Relaxed crystal structures

Zr4TaN4 (I4/m), relaxed in r2SCAN+rVV10:
{"group": "I4/m", "cell": {"a": 7.072, "c": 4.627}, "sites": [["Zr", "8h", 0.1988, 0.4005, 0], ["Ta", "2a", 0, 0, 0], ["N", "8h", 0.0975, 0.7045, 0]]}

Hf4TaN4 (I4/m), relaxed in r2SCAN+rVV10:
{"group": "I4/m", "cell": {"a": 7.006, "c": 4.55}, "sites": [["Hf", "8h", 0.2011, 0.4006, 0], ["Ta", "2a", 0, 0, 0], ["N", "8h", 0.098, 0.6991, 0]]}

Zr4TaC4 (I4/m), relaxed in r2SCAN+rVV10:
{"group": "I4/m", "cell": {"a": 7.286, "c": 4.727}, "sites": [["Zr", "8h", 0.1925, 0.3925, 0], ["Ta", "2a", 0, 0, 0], ["C", "8h", 0.0935, 0.7093, 0]]}

Ta5Sb4 (I4/m), relaxed in r2SCAN+rVV10:
{"group": "I4/m", "cell": {"a": 10.26, "c": 3.555}, "sites": [["Ta", "2a", 0, 0, 0], ["Ta", "8h", 0.3126, 0.3718, 0], ["Sb", "8h", 0.0524, 0.2953, 0]]}

TaNb4C4 (I4/m), relaxed in r2SCAN+rVV10:
{"group": "I4/m", "cell": {"a": 6.984, "c": 4.506}, "sites": [["Ta", "2a", 0, 0, 0], ["Nb", "8h", 0.1924, 0.3925, 0], ["C", "8h", 0.097, 0.7012, 0]]}

Ti4TaC4 (I4/m), relaxed in r2SCAN+rVV10:
{"group": "I4/m", "cell": {"a": 6.902, "c": 4.297}, "sites": [["Ti", "8h", 0.1857, 0.3895, 0], ["Ta", "2a", 0, 0, 0], ["C", "8h", 0.0985, 0.7014, 0]]}

TaV4H4 (I4/m), relaxed in r2SCAN+rVV10:
{"group": "I4/m", "cell": {"a": 7.07, "c": 3.175}, "sites": [["Ta", "2a", 0, 0, 0], ["V", "8h", 0.1975, 0.4065, 0], ["H", "8h", 0.199, 0.6578, 0]]}

TaNb4Sb4 (I4/m), relaxed in r2SCAN+rVV10:
{"group": "I4/m", "cell": {"a": 10.33, "c": 3.558}, "sites": [["Ta", "2a", 0, 0, 0], ["Nb", "8h", 0.3114, 0.3719, 0], ["Sb", "8h", 0.0528, 0.293, 0]]}

TaV4Sb4 (I4/m), relaxed in r2SCAN+rVV10:
{"group": "I4/m", "cell": {"a": 10.079, "c": 3.449}, "sites": [["Ta", "2a", 0, 0, 0], ["V", "8h", 0.313, 0.3837, 0], ["Sb", "8h", 0.0637, 0.2875, 0]]}
